Relaxed structures from a DFT study of NH3 adsorbed on Al-terminated RuAl(100)

They can include metastable forms and reference structures, such as a clean host or a free molecule. Learned potentials proposed many of the starting structures, and made any amorphous part.

A slab (Al48H3NRu36), relaxed in rev-vdW-DF2 with the first 48 atoms held:
88
Lattice="10.7907 0 0 -4.1503 9.9606 0 0 0 25" pbc="T T F"
Al 0 0 6
Al 4.15 0.83 6
Al 8.3 1.66 6
Al 1.66 2.49 6
Al 5.81 3.32 6
Al -0.83 4.15 6
Al 3.32 4.98 6
Al 7.471 5.81 6
Al 0.83 6.64 6
Al 4.98 7.471 6
Al -1.66 8.3 6
Al 2.49 9.131 6
Ru 2.075 0.415 7.496
Ru 6.225 1.245 7.496
Ru -0.415 2.075 7.496
Ru 3.735 2.905 7.496
Ru 7.886 3.735 7.496
Ru 1.245 4.565 7.496
Ru 5.395 5.395 7.496
Ru -1.245 6.225 7.496
Ru 2.905 7.056 7.496
Ru 7.055 7.886 7.496
Ru 0.415 8.716 7.496
Ru 4.565 9.546 7.496
Al 0 0 8.993
Al 4.15 0.83 8.993
Al 8.3 1.66 8.993
Al 1.66 2.49 8.993
Al 5.81 3.32 8.993
Al -0.83 4.15 8.993
Al 3.32 4.98 8.993
Al 7.471 5.81 8.993
Al 0.83 6.64 8.993
Al 4.98 7.471 8.993
Al -1.66 8.3 8.993
Al 2.49 9.131 8.993
Ru 2.075 0.415 10.489
Ru 6.225 1.245 10.489
Ru -0.415 2.075 10.489
Ru 3.735 2.905 10.489
Ru 7.886 3.735 10.489
Ru 1.245 4.565 10.489
Ru 5.395 5.395 10.489
Ru -1.245 6.225 10.489
Ru 2.905 7.056 10.489
Ru 7.055 7.886 10.489
Ru 0.415 8.716 10.489
Ru 4.565 9.546 10.489
Al 0.004 0.007 11.97
Al 4.146 0.833 11.97
Al 8.31 1.663 11.967
Al 1.66 2.49 11.986
Al 5.801 3.318 11.967
Al -0.826 4.147 11.971
Al 3.316 4.974 11.97
Al 7.473 5.809 11.961
Al 0.831 6.631 11.967
Al 4.98 7.471 11.961
Al -1.661 8.31 11.967
Al 2.488 9.132 11.961
Ru 6.233 1.245 13.522
Ru 7.877 3.735 13.522
Ru 5.4 5.398 13.519
Ru -1.248 6.233 13.522
Ru 2.906 7.061 13.519
Ru 7.055 7.88 13.52
Ru 0.418 8.708 13.522
Ru 4.561 9.543 13.52
Ru 2.074 0.426 13.555
Ru -0.404 2.079 13.555
Ru 3.725 2.902 13.554
Ru 1.246 4.555 13.554
Al 4.166 0.819 14.781
Al 8.309 1.661 14.788
Al 5.802 3.319 14.789
Al -0.846 4.16 14.781
Al 3.329 4.994 14.78
Al 7.472 5.809 14.789
Al 0.833 6.632 14.788
Al 4.98 7.471 14.786
Al -1.662 8.309 14.788
Al 2.488 9.131 14.789
Al 6.631 9.947 14.78
Al 1.658 2.489 14.913
N 1.7 2.526 17.001
H 2.673 2.568 17.324
H 1.26 1.696 17.411
H 1.213 3.358 17.354
